Relaxed point defects in In10Sn2O19 (Cmc21)

Each is one defect in a periodic cell, named by the atoms that it adds and removes. Nearby atoms may have rearranged, and its site needn't be the most stable one. Unless it was free, the lattice is the bulk crystal's, which may come from another functional.

O in place of one Sn atom (In40O77Sn7, charge -2), loosely relaxed in r2SCAN:
124
Lattice="7.0792 0 8.5219 -7.0792 0 8.5219 3.5396 -15.9988 0" pbc="T T T"
O 0.007 -1.197 0.403
O 3.474 -13.85 1.282
In 1.726 -9.967 1.763
O 3.537 -11.244 2.114
O -0.013 -2.746 2.653
O -1.804 -0.496 2.905
O 1.791 -0.503 2.911
Sn 3.507 -7.717 3.233
In 3.546 -13.075 3.263
O 1.786 -8.72 3.482
In 3.512 -4.415 3.6
In -0.007 -0.632 3.874
O -1.634 -4.957 4.145
In 3.497 -0.959 4.067
O 1.752 -12.662 4.19
O 5.324 -12.69 4.187
O 1.597 -4.937 4.155
Sn -0.026 -3.828 4.337
In -0.028 -9.267 4.469
O 0.014 -14.954 4.639
O 7.056 -14.948 4.674
O 3.518 -14.747 4.806
O 3.536 -6.72 4.946
O -3.467 -2.672 5.268
O 3.449 -2.667 5.269
O -0.035 -2.094 5.398
O -0.006 -7.377 5.623
In 1.645 -14.071 5.736
In 5.4 -14.051 5.792
In -1.792 -6.06 5.984
In 1.757 -6.005 6.016
In 5.319 -5.957 5.986
O -0.027 -4.69 6.287
O 7.064 -9.965 6.381
O 0.02 -9.969 6.451
O -0.063 -13.303 6.794
O 7.153 -13.287 6.814
O -3.576 -5.241 7.071
O 3.546 -5.207 7.084
O -1.734 -15.533 7.244
O 3.892 -13.027 7.169
O 8.83 -15.507 7.265
In -3.549 -3.026 7.305
In 3.547 -2.992 7.311
O 5.328 -15.448 7.365
O 1.832 -15.261 7.408
In -0.01 -2.812 7.394
Sn -0.002 -8.269 7.549
Sn 7.039 -8.269 7.475
O -1.747 -7.259 7.729
O 1.709 -7.217 7.739
O 5.386 -7.183 7.735
In 7.119 -11.571 7.882
In 0.05 -11.641 7.961
O -1.776 -3.381 8.311
O 1.766 -3.355 8.297
O -5.353 -3.298 8.266
O 5.355 -3.291 8.259
In -0.021 -15.086 8.383
In 7.114 -15.065 8.383
O 5.074 -11.294 8.351
O 9.032 -11.032 8.447
In 3.601 -15.096 8.461
O 4.459 -12.597 8.46
O -1.883 -11.031 8.466
Sn -3.501 -12.139 8.698
O 1.83 -11.368 8.75
In -3.568 -6.745 8.673
In 3.539 -6.745 8.683
O -3.527 -1.17 8.776
O 3.56 -1.157 8.808
O -0.013 -1.219 8.862
O 6.956 -9.391 9.131
O -0.004 -9.033 9.358
O -0.336 -13.483 9.645
O 7.221 -13.364 9.603
O -3.583 -8.607 9.847
O 3.578 -8.603 9.809
In -5.281 -1.975 9.905
In -1.82 -2.005 9.897
In 1.815 -1.987 9.884
In 5.289 -1.98 9.911
In 1.818 -10.069 10.278
In 5.232 -10.059 10.297
In -1.741 -9.913 10.28
O 3.512 -14.657 10.441
O -3.565 -6.021 10.645
O 3.521 -6.037 10.654
O -3.592 -2.76 10.964
O 3.577 -2.761 10.964
O 3.59 -11.024 11.056
O 0.005 -2.723 11.083
O -0.061 -10.774 11.394
O 7.08 -10.78 11.373
O -1.924 -0.594 11.428
O 1.913 -0.569 11.412
In -0.018 -12.992 11.608
In 3.532 -12.99 11.626
In 7.087 -13.015 11.623
Sn 3.539 -7.762 11.733
O -1.874 -8.727 12.041
O 1.795 -8.711 11.961
O 5.321 -8.651 11.963
In -0.007 -0.376 12.046
In 3.537 -4.437 12.093
O 1.726 -12.704 12.643
O 5.346 -12.719 12.648
In 3.567 -0.981 12.568
O 1.616 -4.858 12.675
O -1.63 -4.843 12.665
Sn -0.002 -3.711 12.819
In -0.001 -9.247 12.923
O 3.534 -14.752 13.3
O 3.501 -6.791 13.473
O 0 -1.968 13.822
O -0.016 -7.355 14.093
In 1.742 -14.079 14.231
In 5.325 -14.076 14.239
In 1.731 -6.003 14.502
O -0.004 -4.631 14.772
O 3.561 -13.258 15.566
In 0.003 -2.701 15.809
O 1.647 -7.229 16.286
In 3.554 -15.243 16.733

O in place of one Sn atom (In40O77Sn7, charge -4), loosely relaxed in r2SCAN:
124
Lattice="7.0792 0 8.5219 -7.0792 0 8.5219 3.5396 -15.9988 0" pbc="T T T"
O 0 -1.197 0.339
O 3.59 -13.854 1.183
In 1.739 -9.982 1.81
O 3.537 -11.248 2.088
O -0.043 -2.809 2.587
O 1.812 -0.592 2.829
O -1.849 -0.535 2.805
O 0.008 -10.759 2.934
In 3.525 -13.148 3.172
Sn 3.515 -7.706 3.275
O 1.814 -8.728 3.533
In 3.519 -4.382 3.611
In -0.027 -0.689 3.726
O 1.732 -12.694 4.063
O 5.314 -12.703 4.08
O 1.605 -4.969 4.142
In 3.462 -0.943 4.06
O -1.667 -4.955 4.167
Sn -0.025 -3.86 4.301
In 0.009 -9.268 4.532
O 0.054 -14.935 4.629
O 3.531 -14.834 4.551
O 7.006 -14.956 4.667
O 3.532 -6.758 5.019
O 3.426 -2.69 5.216
O -3.48 -2.645 5.205
O -0.016 -2.098 5.301
O 0.002 -7.374 5.676
In 1.789 -13.994 5.751
In 5.265 -13.995 5.76
In -1.786 -6.033 6.028
In 5.32 -5.956 6.025
In 1.754 -5.972 6.056
O -0.02 -4.663 6.266
O 0.131 -9.969 6.531
O 6.958 -9.979 6.495
O -0.038 -13.241 6.722
O 7.109 -13.237 6.726
O 3.523 -13.247 6.771
O -3.566 -5.23 7.103
O 3.542 -5.193 7.108
O -1.711 -15.51 7.207
O 8.797 -15.484 7.223
In -3.55 -2.987 7.26
In 3.525 -2.958 7.273
In -0.02 -2.676 7.326
O 1.809 -15.365 7.378
O 5.287 -15.371 7.393
Sn 0.016 -8.255 7.598
Sn 7.042 -8.263 7.562
O -1.715 -7.227 7.791
O 1.702 -7.174 7.801
O 5.386 -7.161 7.791
In 0.117 -11.71 8.04
In 7.115 -11.658 7.986
O -1.757 -3.369 8.204
O -5.372 -3.329 8.183
O 1.73 -3.334 8.204
O 5.349 -3.305 8.19
In 0.004 -15.123 8.322
In 7.09 -15.046 8.33
In 3.558 -14.673 8.388
O 9.032 -10.978 8.436
O -1.835 -11.036 8.491
Sn -3.499 -12.117 8.655
In -3.558 -6.733 8.71
In 3.542 -6.693 8.736
O -3.541 -1.223 8.723
O 3.533 -1.176 8.713
O -0.029 -1.156 8.849
O 5.228 -11.516 8.89
O 1.799 -11.556 9.104
O 6.993 -9.279 9.264
O 0.018 -9.055 9.392
O 4.848 -12.829 9.492
O -0.35 -13.525 9.594
O 7.591 -13.414 9.56
In -5.279 -2.03 9.833
In -1.787 -2.033 9.842
In 1.754 -1.966 9.821
In 5.253 -1.99 9.825
O -3.566 -8.601 9.884
O 3.572 -8.542 9.854
In -1.743 -9.93 10.322
O 3.217 -14.661 10.426
In 1.798 -9.987 10.382
In 5.263 -9.99 10.423
O -3.56 -6.023 10.681
O 3.531 -6.003 10.717
O -3.588 -2.848 10.844
O 3.527 -2.75 10.885
O 0.036 -2.899 10.961
In 3.529 -12.804 11.305
O 3.551 -10.747 11.331
O 1.883 -0.54 11.347
In 7.059 -13.054 11.533
In -0.012 -12.988 11.547
O -0.067 -10.74 11.477
O -1.908 -0.792 11.494
Sn 3.536 -7.739 11.796
In -0.033 -0.208 11.947
O 1.718 -8.572 12.006
O 5.372 -8.544 12.03
O -1.87 -8.716 12.073
In 3.527 -4.348 12.107
O 1.776 -12.786 12.509
O 5.277 -12.829 12.502
In 3.539 -0.92 12.521
O -1.637 -4.88 12.675
O 1.641 -4.885 12.709
Sn 0.004 -3.742 12.756
In -0.029 -9.252 13.017
O 3.532 -14.913 13.487
O 3.514 -6.857 13.58
O 0.027 -2.019 13.76
In 1.72 -14.065 14.162
In 5.346 -14.052 14.183
O -0.018 -7.38 14.169
In 1.738 -6.004 14.54
O -0.011 -4.664 14.763
O 3.554 -13.195 15.503
In -0.006 -2.698 15.74
O 1.657 -7.212 16.329
In 3.548 -15.232 16.621

O in place of one Sn atom (In40O77Sn7, charge -1, atomic moments summing to 0.9 μB), loosely relaxed in r2SCAN:
124
Lattice="7.0792 0 8.5219 -7.0792 0 8.5219 3.5396 -15.9988 0" pbc="T T T"
O 0.008 -1.211 0.397
O 3.523 -13.857 1.283
In 1.732 -9.986 1.768
O 3.538 -11.256 2.119
O -0.001 -2.744 2.657
O -1.793 -0.481 2.919
O 1.809 -0.487 2.909
In 3.546 -13.08 3.259
Sn 3.515 -7.743 3.251
O 1.777 -8.733 3.473
In 3.524 -4.428 3.597
In 0.011 -0.649 3.876
O 1.732 -12.702 4.145
In 3.521 -0.978 4.051
O 5.347 -12.709 4.153
O -1.626 -4.967 4.161
O 1.617 -4.952 4.163
Sn -0.009 -3.845 4.334
In -0.034 -9.255 4.479
O -0.033 -14.969 4.625
O 7.113 -14.96 4.657
O 3.54 -14.746 4.811
O 3.539 -6.782 4.981
O -3.457 -2.679 5.275
O 3.474 -2.669 5.266
O -0.006 -2.107 5.398
O 0.007 -7.377 5.632
In 1.62 -14.132 5.673
In 5.456 -14.099 5.714
In -1.782 -6.053 6.014
In 1.767 -6.022 6.027
In 5.318 -5.994 5.995
O -0.012 -4.701 6.287
O -0.057 -9.969 6.441
O 7.068 -9.995 6.375
O -0.028 -13.304 6.776
O 7.118 -13.268 6.802
O -3.583 -5.255 7.105
O 3.557 -5.215 7.082
O 3.868 -12.949 7.177
O -1.717 -15.5 7.288
O 8.803 -15.465 7.308
In -3.543 -3.036 7.312
In 3.551 -3.003 7.304
O 5.283 -15.368 7.352
O 1.857 -15.253 7.384
In 0.001 -2.84 7.392
Sn 7.036 -8.296 7.47
Sn 0.009 -8.278 7.554
O -1.728 -7.256 7.753
O 1.704 -7.206 7.774
O 5.394 -7.201 7.76
In 0.086 -11.641 7.928
In 7.07 -11.565 7.898
O 4.926 -11.152 8.212
O 3.967 -12.18 8.32
O -1.768 -3.404 8.305
O 1.78 -3.376 8.298
O -5.344 -3.302 8.275
O 5.344 -3.286 8.277
In 0.015 -15.089 8.387
In 7.074 -15.052 8.399
O 1.888 -10.938 8.436
In 3.579 -15.17 8.494
O -1.845 -11.091 8.502
O 9.013 -11.078 8.468
Sn -3.499 -12.143 8.698
In -3.56 -6.762 8.692
In 3.543 -6.721 8.699
O -3.498 -1.168 8.786
O 3.53 -1.135 8.819
O -0.002 -1.257 8.863
O 6.917 -9.509 9.077
O -0.02 -9.05 9.359
O -0.044 -13.401 9.6
O 7.025 -13.296 9.575
O 3.59 -8.573 9.844
O -3.577 -8.629 9.857
In -1.803 -2.054 9.909
In -5.274 -1.974 9.906
In 1.815 -2.04 9.906
In 5.29 -1.967 9.915
In 1.83 -10.011 10.253
In 5.214 -10.022 10.321
In -1.736 -9.925 10.284
O 3.558 -14.625 10.435
O -3.558 -6.048 10.666
O 3.522 -6.01 10.672
O 3.568 -11.108 10.88
O -3.592 -2.769 10.965
O 3.598 -2.758 10.976
O 0.007 -2.797 11.067
O -0.009 -10.78 11.367
O 7.063 -10.762 11.375
O -1.889 -0.62 11.422
O 1.894 -0.616 11.426
In 0.03 -12.968 11.607
In 7.038 -12.966 11.616
In 3.539 -13 11.672
Sn 3.538 -7.724 11.762
O 1.824 -8.733 11.983
O 5.289 -8.672 12.004
O -1.866 -8.768 12.053
In 3.546 -4.419 12.131
In 0.001 -0.395 12.09
In 3.568 -0.997 12.563
O 1.751 -12.672 12.685
O 5.327 -12.676 12.695
O -1.629 -4.887 12.668
O 1.63 -4.874 12.706
Sn -0.003 -3.751 12.822
In 0.02 -9.267 12.925
O 3.537 -14.768 13.333
O 3.507 -6.788 13.51
O -0.007 -2.009 13.83
O -0.006 -7.382 14.099
In 1.759 -14.052 14.267
In 5.319 -14.063 14.268
In 1.733 -6.018 14.538
O -0.014 -4.669 14.788
O 3.559 -13.264 15.568
In 0.002 -2.745 15.817
O 1.638 -7.263 16.322
In 3.549 -15.261 16.744

O in place of one Sn atom (In40O77Sn7, charge -3, atomic moments summing to 0.9 μB), loosely relaxed in r2SCAN:
124
Lattice="7.0792 0 8.5219 -7.0792 0 8.5219 3.5396 -15.9988 0" pbc="T T T"
O -0.002 -1.188 0.355
O 3.487 -13.846 1.202
In 1.762 -9.993 1.8
O 3.565 -11.25 2.085
O -0.043 -2.806 2.6
O 1.797 -0.582 2.844
O -1.841 -0.528 2.825
O 0.03 -10.755 2.922
In 3.547 -13.132 3.196
Sn 3.518 -7.693 3.264
O 1.815 -8.717 3.506
In 3.519 -4.381 3.623
In -0.027 -0.688 3.759
O 5.312 -12.69 4.14
O 1.785 -12.643 4.137
In 3.462 -0.94 4.052
O -1.663 -4.963 4.173
O 1.605 -4.966 4.151
Sn -0.027 -3.862 4.31
In 0.033 -9.267 4.532
O 0.065 -14.895 4.606
O 3.524 -14.822 4.57
O 6.994 -14.954 4.681
O 3.542 -6.744 5.009
O 3.44 -2.679 5.227
O -3.483 -2.638 5.219
O -0.023 -2.109 5.325
O 0.014 -7.379 5.675
In 1.797 -14.004 5.785
In 5.256 -14.021 5.789
In -1.787 -6.046 6.026
In 5.324 -5.937 6.025
In 1.763 -5.979 6.055
O -0.022 -4.676 6.28
O 6.982 -9.955 6.44
O 0.155 -9.971 6.526
O -0.037 -13.27 6.75
O 7.094 -13.246 6.762
O 3.517 -13.362 6.891
O -3.563 -5.222 7.104
O 3.546 -5.19 7.112
O -1.746 -15.531 7.16
O 8.807 -15.464 7.223
O 1.724 -15.49 7.308
In -3.556 -2.972 7.274
In 3.527 -2.949 7.283
In -0.025 -2.729 7.342
O 5.319 -15.461 7.354
Sn 7.046 -8.252 7.538
Sn 0.03 -8.254 7.599
O -1.712 -7.238 7.787
O 1.721 -7.183 7.797
O 5.396 -7.157 7.791
In 7.164 -11.576 7.882
In 0.116 -11.686 8.007
O -1.77 -3.359 8.242
O -5.379 -3.327 8.197
O 1.737 -3.326 8.234
O 5.351 -3.293 8.197
In -0.043 -15.125 8.313
In 3.508 -14.986 8.335
In 7.086 -15.048 8.335
O 9.068 -10.997 8.433
O -1.827 -11.019 8.466
Sn -3.463 -12.125 8.656
In -3.554 -6.726 8.706
In 3.55 -6.701 8.739
O -3.577 -1.217 8.741
O 3.549 -1.165 8.741
O 5.189 -11.467 8.774
O -0.031 -1.168 8.844
O 1.786 -11.602 9.088
O 6.976 -9.402 9.176
O 4.858 -12.689 9.261
O 0.047 -9.066 9.384
O -0.435 -13.552 9.606
O 7.365 -13.382 9.592
In 1.782 -1.962 9.843
In 5.261 -1.992 9.847
O -3.567 -8.599 9.872
O 3.604 -8.567 9.866
In -5.294 -2.035 9.858
In -1.821 -2.009 9.858
In -1.731 -9.913 10.299
O 3.379 -14.668 10.375
In 1.822 -10.047 10.377
In 5.278 -9.987 10.457
O -3.559 -6.009 10.675
O 3.526 -6.005 10.715
O -3.587 -2.813 10.893
O 3.539 -2.754 10.903
O 0.013 -2.8 11.005
O 3.589 -10.875 11.239
O -1.939 -0.667 11.438
O 1.9 -0.548 11.376
In -0.051 -12.98 11.543
In 3.515 -12.921 11.451
O -0.078 -10.745 11.457
In 7.133 -13.071 11.626
Sn 3.541 -7.731 11.795
O -1.858 -8.691 12.046
O 1.761 -8.634 11.998
In -0.027 -0.273 11.962
O 5.366 -8.562 12.057
In 3.53 -4.354 12.121
O 5.322 -12.766 12.523
O 1.718 -12.742 12.54
In 3.558 -0.91 12.543
O -1.629 -4.862 12.673
O 1.63 -4.861 12.705
Sn 0 -3.714 12.774
In -0.02 -9.224 12.971
O 3.519 -14.756 13.313
O 3.5 -6.838 13.572
O -0.004 -1.971 13.764
In 1.691 -14.07 14.158
In 5.339 -14.032 14.185
O -0.013 -7.358 14.153
In 1.735 -5.978 14.546
O -0.01 -4.629 14.764
O 3.58 -13.212 15.507
In -0.006 -2.672 15.753
O 1.648 -7.203 16.336
In 3.549 -15.232 16.651

O in place of one Sn atom (In40O77Sn7, charge +1, atomic moments summing to 0.8 μB), loosely relaxed in r2SCAN:
124
Lattice="7.0792 0 8.5219 -7.0792 0 8.5219 3.5396 -15.9988 0" pbc="T T T"
O -0.005 -1.227 0.417
O 3.547 -13.873 1.175
In 1.746 -10.018 1.753
O 3.519 -11.294 2.063
O -0.017 -2.726 2.727
O -1.808 -0.462 2.974
O 1.791 -0.467 2.972
In 3.524 -13.152 3.165
Sn 3.538 -7.762 3.259
O 1.783 -8.739 3.422
In 3.537 -4.376 3.583
In -0.008 -0.705 3.939
O 5.316 -12.667 4.036
O 1.741 -12.668 4.057
In 3.539 -0.897 4.069
O -1.674 -4.934 4.25
O 1.653 -4.919 4.218
In -0.002 -9.284 4.44
Sn -0.015 -3.862 4.387
O -0.033 -14.844 4.589
O 3.532 -14.756 4.722
O 3.536 -6.91 5.046
O -3.562 -2.605 5.307
O 3.54 -2.598 5.293
O -0.015 -2.145 5.478
O 0.022 -7.413 5.616
In 1.684 -14.008 5.672
In 5.393 -14.002 5.658
In 1.788 -6.05 6.039
In 5.281 -6.049 6.035
In -1.768 -6.089 6.077
O -0.005 -4.751 6.343
O 0.106 -10.035 6.389
O 6.976 -10.029 6.393
O 0.018 -13.244 6.797
O 7.062 -13.233 6.776
O 3.557 -13.234 6.903
O 3.534 -5.222 7.109
O 5.36 -15.471 7.161
O -1.717 -15.438 7.246
O 1.745 -15.438 7.214
O 8.787 -15.44 7.24
O -3.544 -5.289 7.173
In -3.546 -3.014 7.337
In 3.532 -2.985 7.319
Sn 0.072 -8.337 7.491
Sn 7.005 -8.332 7.496
In -0.004 -2.888 7.461
O -1.636 -7.34 7.839
O 1.697 -7.228 7.824
O 5.376 -7.225 7.822
In 7.005 -11.582 7.949
In 0.111 -11.583 7.951
In 3.563 -15.223 8.121
O 2.446 -11.109 8.052
O 4.665 -11.122 8.086
O 3.547 -11.897 8.215
In 0.024 -15.029 8.341
In 7.046 -15.012 8.336
O 8.987 -11.05 8.422
O -5.298 -3.319 8.381
O -1.793 -3.319 8.379
O 1.787 -3.306 8.379
O 5.272 -3.305 8.387
O -1.87 -11.117 8.475
Sn -3.545 -12.148 8.613
In -3.54 -6.8 8.728
In 3.535 -6.711 8.749
O -0.008 -1.183 8.898
O -3.542 -1.068 8.866
O 3.531 -1.048 8.878
O 0.262 -9.618 9.057
O 6.822 -9.61 9.06
O 0.213 -13.278 9.547
O 7.028 -13.245 9.527
O -3.532 -8.658 9.86
O 3.536 -8.608 9.9
In -1.81 -1.907 9.943
In 1.795 -1.896 9.942
O 3.962 -14.211 9.99
In -5.271 -1.92 9.96
In 5.251 -1.913 9.963
In -1.753 -10.038 10.296
In 1.878 -10.034 10.38
In 5.19 -10.035 10.368
O 3.533 -11.238 10.732
O -3.542 -6.052 10.701
O 3.537 -6.003 10.729
O -3.545 -2.674 11.024
O 3.512 -2.651 11.052
O 0.01 -2.71 11.239
O 0.027 -10.777 11.365
O 7.047 -10.769 11.355
O 1.783 -0.422 11.446
O -1.814 -0.474 11.475
In 0.039 -13.003 11.603
In 7.031 -12.987 11.59
In 3.551 -13.044 11.762
Sn 3.538 -7.702 11.827
O -1.797 -8.755 11.962
O 1.811 -8.714 12.037
O 5.26 -8.719 12.036
In 3.526 -4.338 12.173
In -0.009 -0.673 12.437
In 3.514 -0.894 12.582
O 1.764 -12.604 12.673
O 5.331 -12.59 12.695
O -1.657 -4.918 12.732
O 1.65 -4.931 12.773
Sn -0.001 -3.841 12.907
In -0.002 -9.281 12.969
O 0.031 -14.825 13.084
O 3.541 -14.747 13.224
O 3.534 -6.882 13.622
O 0.002 -2.124 13.997
O -0.025 -7.41 14.141
In 1.74 -13.988 14.25
In 5.342 -13.989 14.252
In 1.757 -6.087 14.596
O -0.013 -4.745 14.864
O 3.534 -13.231 15.462
In -0.012 -2.904 15.986
O 1.63 -7.329 16.368
In 3.534 -15.312 16.677

O in place of one In atom (In39O77Sn8, charge +1), loosely relaxed in r2SCAN:
124
Lattice="7.0792 0 8.5219 -7.0792 0 8.5219 3.5396 -15.9988 0" pbc="T T T"
O -0.018 -1.191 0.398
O 3.546 -13.824 1.215
In 1.736 -9.925 1.764
O 3.536 -11.184 2.059
O 0.016 -2.76 2.644
O 1.908 -0.724 3.037
O -1.778 -0.506 2.99
In 3.528 -13.044 3.2
Sn 3.537 -7.779 3.399
O 1.812 -8.77 3.515
In 0.033 -0.691 3.926
O 1.75 -12.656 4.136
O 5.301 -12.574 4.115
O 1.634 -5.086 4.078
O -1.623 -4.877 4.196
Sn 0.089 -3.885 4.31
In 3.535 -0.747 4.337
In -0.023 -9.282 4.468
O 0.003 -14.889 4.583
O 3.572 -14.753 4.66
O 3.543 -7.043 5.185
O -3.541 -2.619 5.333
O 0.033 -2.165 5.415
O 3.491 -2.364 5.486
O 0.018 -7.399 5.597
In 1.717 -14.079 5.694
In 5.331 -13.919 5.722
In -1.735 -6.045 5.975
In 1.839 -6.019 5.984
In 5.241 -6.012 5.988
O 0.065 -4.73 6.29
O 7.065 -9.961 6.444
O 0.009 -9.976 6.45
O 0 -13.335 6.784
O 7.079 -13.233 6.791
O 3.5 -13.254 6.968
O -3.539 -5.223 7.097
O 3.539 -5.17 7.099
O -1.72 -15.537 7.244
O 1.713 -15.545 7.233
O 5.359 -15.446 7.177
O 8.805 -15.443 7.187
In -3.538 -3.034 7.351
In 3.535 -2.983 7.397
In 0.048 -2.886 7.402
Sn 0.04 -8.247 7.516
Sn 7.038 -8.237 7.509
O -1.692 -7.241 7.729
O 1.715 -7.187 7.77
O 5.374 -7.174 7.782
In -0.003 -11.634 7.857
In 7.082 -11.556 7.92
In 3.549 -15.28 8.142
In 7.079 -15.044 8.328
O -5.342 -3.332 8.338
O -1.735 -3.343 8.34
In 0.001 -15.136 8.378
O 9.007 -11.016 8.441
O 1.77 -3.335 8.422
O 5.305 -3.325 8.416
O 1.869 -11.071 8.478
O 5.158 -11.064 8.455
O -1.873 -11.037 8.475
Sn -3.522 -12.111 8.646
Sn 3.518 -12.141 8.648
In -3.534 -6.776 8.584
In 3.537 -6.685 8.713
O 0.018 -1.204 8.916
O 3.536 -1.075 8.895
O -3.536 -1.242 9.026
O 7.067 -9.19 9.248
O 0.009 -9.09 9.302
O -0.021 -13.422 9.582
O 7.098 -13.341 9.562
O 3.52 -13.868 9.726
O 3.538 -8.587 9.867
O -3.535 -8.424 9.938
In -5.374 -1.999 9.938
In -1.703 -2.008 9.939
In 1.814 -1.939 9.981
In 5.262 -1.931 9.976
In -1.725 -9.91 10.289
In 1.763 -9.914 10.284
In 5.3 -9.932 10.285
O 3.535 -11.254 10.586
O -3.531 -5.968 10.731
O 3.541 -5.999 10.699
O -3.538 -3.686 10.677
O 3.54 -2.676 11.063
O -0.008 -2.765 11.169
O 0.011 -10.759 11.351
O 7.065 -10.77 11.362
O -3.536 -4.691 11.491
O 1.776 -0.507 11.514
In 7.077 -12.983 11.599
In 0.002 -12.946 11.601
O -1.913 -0.743 11.568
In 3.547 -13.081 11.715
Sn 3.539 -7.711 11.781
O 5.235 -8.75 12.044
O -1.824 -8.777 12.055
O 1.843 -8.748 12.051
In 3.543 -4.381 12.157
In -0.036 -0.698 12.448
O 1.779 -12.589 12.64
O -1.631 -5.081 12.605
In 3.539 -0.938 12.604
O 5.324 -12.674 12.656
O 1.633 -4.875 12.728
Sn -0.081 -3.891 12.835
In 0.021 -9.272 12.99
O 0 -14.709 13.081
O 3.507 -14.764 13.194
O 3.54 -6.776 13.525
O -0.049 -2.168 13.937
O -0.01 -7.383 14.119
In 5.364 -14.083 14.218
In 1.747 -13.923 14.249
In 1.74 -6.036 14.511
O -0.062 -4.725 14.819
O 3.575 -13.24 15.501
In -0.047 -2.879 15.926
O 1.685 -7.23 16.274
In 3.529 -15.259 16.684

O in place of one In atom (In39O77Sn8, charge -1), loosely relaxed in r2SCAN:
124
Lattice="7.0792 0 8.5219 -7.0792 0 8.5219 3.5396 -15.9988 0" pbc="T T T"
O -0.023 -1.274 0.392
O 3.54 -13.914 1.234
In 1.821 -9.922 1.693
O 3.557 -11.305 2.06
O -0.042 -2.681 2.695
O 1.769 -0.484 2.908
O -1.843 -0.447 2.934
In 3.53 -13.097 3.221
Sn 3.592 -7.589 3.158
O 1.847 -8.653 3.367
O 3.168 -4.11 3.775
O 1.818 -4.704 3.936
In -0.035 -0.633 3.887
O 1.754 -12.66 4.172
O 5.305 -12.624 4.158
O -1.531 -4.862 4.186
In 3.379 -0.921 4.219
In 0.087 -9.214 4.378
Sn 0.08 -3.714 4.393
O 0.003 -14.902 4.626
O 7.058 -14.833 4.593
O 3.534 -14.745 4.713
O 3.517 -7.036 5.06
O -3.585 -2.639 5.346
O 0.111 -7.333 5.534
O -0.303 -2.043 5.469
In 1.704 -14.065 5.749
In 5.339 -14.004 5.746
O 2.701 -2.097 5.735
In 5.274 -6.056 5.884
In 1.906 -6.01 5.924
In -1.685 -6.019 5.96
O 0.207 -4.67 6.227
O 7.067 -9.988 6.38
O 0.068 -9.941 6.362
O -0.022 -13.323 6.818
O 7.086 -13.278 6.808
O 3.484 -13.274 6.995
O -3.481 -5.24 7.028
O 3.567 -5.166 7.031
O 8.787 -15.505 7.248
O -1.709 -15.573 7.268
O 1.686 -15.544 7.27
O 5.313 -15.412 7.293
Sn 7.088 -8.261 7.448
In -3.523 -3.07 7.369
In 3.471 -2.969 7.375
In 0.072 -2.804 7.429
Sn 0.091 -8.239 7.464
O -1.637 -7.256 7.656
O 1.75 -7.173 7.747
O 5.405 -7.197 7.705
In 0.019 -11.574 7.814
In 7.097 -11.559 7.877
In 3.499 -15.324 8.219
In -0.013 -15.18 8.443
In 7.062 -15.059 8.383
O -1.871 -11.117 8.446
O 9.025 -11.107 8.422
O -5.308 -3.372 8.384
O -1.715 -3.384 8.354
O 5.247 -3.315 8.372
O 1.903 -11.096 8.465
O 5.172 -11.105 8.452
O 1.743 -3.382 8.486
In -3.485 -6.797 8.613
Sn -3.509 -12.203 8.658
Sn 3.537 -12.182 8.672
In 3.589 -6.682 8.657
O 3.485 -1.087 8.934
O -0.035 -1.235 9.007
O -3.523 -1.274 9.054
O 0.034 -9.2 9.196
O 7.092 -9.247 9.171
O 0.01 -13.461 9.622
O 7.075 -13.357 9.602
O 3.508 -13.888 9.775
O -3.479 -8.693 9.774
O 3.573 -8.606 9.817
In -5.353 -2.04 10
In 1.791 -1.981 10.033
In 5.227 -1.92 9.95
In -1.79 -2.173 10.06
In -1.749 -9.935 10.244
In 5.344 -9.96 10.262
In 1.776 -9.939 10.264
O -3.546 -6.052 10.477
O 3.551 -11.27 10.602
O 3.619 -6.006 10.643
O 3.563 -2.709 11.081
O 0.01 -2.785 11.226
O 0.011 -10.78 11.332
O 7.116 -10.766 11.334
O -3.893 -2.969 11.436
In -0.012 -12.995 11.632
In 7.089 -12.971 11.628
O -1.941 -0.798 11.627
O 1.765 -0.551 11.572
Sn 3.58 -7.724 11.719
In 3.54 -13.104 11.753
O -1.794 -8.691 11.948
O 1.871 -8.748 12.006
O 5.296 -8.737 11.992
In 3.597 -4.419 12.168
In -0.063 -0.763 12.482
O -1.599 -5.055 12.619
In 3.545 -0.952 12.627
O 1.763 -12.652 12.674
O 5.323 -12.692 12.681
O 1.679 -4.917 12.696
In -0.004 -9.255 12.924
Sn -0.045 -3.955 12.874
O 3.511 -14.812 13.209
O 3.614 -6.742 13.431
O -0.134 -2.219 13.986
O 0.034 -7.41 14.066
In 1.712 -14.053 14.247
In 5.357 -14.111 14.25
In 1.813 -6.059 14.496
O 0.05 -4.789 14.869
O 3.568 -13.326 15.509
In -0.021 -2.971 15.967
O 1.766 -7.324 16.19
In 3.532 -15.34 16.707
